Relaxed structures from a DFT study of Rh vacancy in RhSi (Pnma)

They can include metastable forms and reference structures, such as a clean host or a free molecule. Learned potentials proposed many of the starting structures, and made any amorphous part.

A periodic cell (Rh47Si48), relaxed in r2SCAN:
95
Lattice="0 -9.2694 6.3786 0 9.2694 6.3786 -11.0889 0 -6.3786" pbc="T T T"
Rh -11.081 0.768 -5.094
Si -10.095 -2.317 -2.842
Si -10.086 0.754 -2.838
Si -10.067 3.857 -2.825
Rh -8.334 -3.858 -1.902
Rh -8.334 -0.775 -1.903
Rh -8.329 2.312 -1.899
Rh -5.548 -0.765 -1.276
Rh -5.554 2.331 -1.289
Si -7.292 -5.403 -0.365
Si -7.294 -2.316 -0.369
Si -7.292 0.77 -0.365
Si -1.754 0.778 -0.356
Si -7.296 3.863 -0.366
Si -9.337 -6.948 0.363
Si -9.338 -3.857 0.357
Si -9.338 -0.776 0.356
Si -3.775 -0.834 0.425
Si -9.337 2.315 0.363
Si -3.793 2.332 0.361
Si -9.331 5.404 0.363
Rh -11.077 -5.4 1.294
Rh -5.528 -5.403 1.299
Rh -11.077 -2.316 1.293
Rh -5.468 -2.316 1.278
Rh -11.077 0.766 1.294
Rh -5.528 0.77 1.299
Rh -11.081 3.868 1.284
Rh -5.535 3.869 1.298
Rh -8.308 -8.494 1.897
Rh -8.303 -5.398 1.894
Rh -8.289 -2.316 1.898
Rh -8.303 0.766 1.894
Rh -2.763 0.799 1.89
Rh -8.307 3.861 1.897
Rh -2.761 3.884 1.896
Rh -8.315 6.953 1.899
Si -6.562 -6.948 2.826
Si -6.555 -3.855 2.825
Si -1.083 -3.836 2.775
Si -6.555 -0.778 2.825
Si -1.083 -0.797 2.775
Si -6.562 2.315 2.825
Si -1.016 2.32 2.822
Si -6.562 5.407 2.837
Si -6.562 8.499 2.837
Si -4.521 -5.388 3.548
Si -4.476 -2.317 3.508
Si -4.522 0.755 3.548
Si -10.086 3.882 3.541
Si -4.521 -8.491 3.561
Si -10.065 -2.316 3.555
Si -10.067 0.779 3.553
Si -4.52 3.858 3.561
Si -4.527 6.953 3.57
Rh -2.793 -3.843 4.436
Rh -2.793 -0.79 4.435
Rh -2.783 -6.941 4.483
Rh -8.323 -3.861 4.477
Rh -8.323 -0.772 4.477
Rh -8.329 2.325 4.48
Rh -2.783 2.309 4.482
Rh -2.777 5.406 4.505
Rh -2.777 8.501 4.505
Rh -0.011 -6.933 5.083
Rh -0.022 -3.854 5.085
Rh -5.555 -3.845 5.088
Rh -5.555 -0.788 5.088
Rh -0.022 -0.779 5.084
Rh -5.554 2.306 5.089
Rh -0.012 2.3 5.083
Rh -5.548 5.402 5.103
Rh -0.004 5.402 5.088
Si -1.747 -5.394 6.013
Si -7.299 -2.317 6.02
Si -1.759 -2.316 6.01
Si -7.295 0.773 6.013
Si -1.747 0.761 6.013
Si -1.755 3.858 6.022
Si -1.729 6.953 6.013
Si -3.797 -3.848 6.74
Si -9.331 -0.768 6.742
Si -3.798 -0.785 6.74
Si -3.793 2.304 6.739
Si -3.775 5.471 6.803
Rh -5.535 -2.317 7.679
Rh -5.535 0.768 7.676
Rh -0.038 6.953 7.663
Rh -2.761 -2.316 8.286
Rh -2.761 0.754 8.275
Rh -2.762 3.838 8.268
Si -1.02 -3.858 9.213
Si -1.02 -0.774 9.213
Si -1.016 2.316 9.2
Rh -0.003 -0.766 11.467
